Relaxed structures: Im-3m V(110) on Fm-3m Cu(110)

3 cells of V(110) on 2 of Cu(110), with [1-1-1] along [1-10]; the film is strained by −2.2% and −2.2% in the plane and +3.1% along its normal. The learned potential PET-MAD placed the film on the substrate, for up to three pairs of terminations. DFT then relaxed up to 6 Å on each side of the interface, with the rest of the substrate held and the rest of the film rigid, and the same atoms of each slab alone.

The interface (Cu20V18), relaxed in r2SCAN+rVV10:
38
Lattice="2.5239 0 0 0 7.1388 0 0 0 38.4" pbc="T T F"
Cu 1.266 1.783 7.309
Cu 1.266 5.352 7.309
Cu 0.004 3.568 8.444
Cu 0.004 7.137 8.444
Cu 1.267 1.785 9.742
Cu 1.267 5.354 9.742
Cu 0.001 0 10.977
Cu 0.001 3.569 10.977
Cu 1.262 1.785 12.215
Cu 1.262 5.354 12.215
Cu 0 0.012 13.504
Cu 0 3.556 13.505
Cu 1.262 1.783 14.727
Cu 1.262 5.354 14.674
Cu 2.508 0.221 16.127
Cu 0.016 3.342 16.128
Cu 1.263 5.35 16.963
Cu 1.263 1.781 18.062
Cu 2.35 3.99 18.522
Cu 0.177 6.711 18.521
V 1.988 0.633 20.544
V 0.545 2.932 20.545
V 1.266 5.352 20.487
V 2.125 4.171 22.623
V 0.409 6.531 22.623
V 1.267 1.782 22.654
V 2.096 0.585 24.781
V 0.439 2.978 24.782
V 1.267 5.35 24.773
V 1.268 1.78 26.948
V 2.109 4.16 26.948
V 0.427 6.539 26.948
V 2.108 0.59 29.125
V 0.426 2.969 29.125
V 1.267 5.349 29.125
V 1.266 1.78 31.159
V 2.107 4.159 31.159
V 0.425 6.539 31.159

The strained slab of Im-3m V(110) alone (V18), relaxed in r2SCAN+rVV10:
18
Lattice="2.5239 0 0 0 7.1388 0 0 0 24" pbc="T T F"
V 2.116 0.587 6.729
V 0.432 2.966 6.729
V 1.274 5.346 6.729
V 1.274 1.776 8.764
V 2.115 4.156 8.763
V 0.432 6.535 8.764
V 2.115 0.586 10.895
V 0.433 2.965 10.895
V 1.274 5.345 10.895
V 1.275 1.775 13.075
V 2.116 4.155 13.075
V 0.434 6.534 13.075
V 2.116 0.584 15.252
V 0.433 2.964 15.252
V 1.274 5.344 15.252
V 1.273 1.775 17.286
V 2.115 4.154 17.286
V 0.432 6.534 17.286
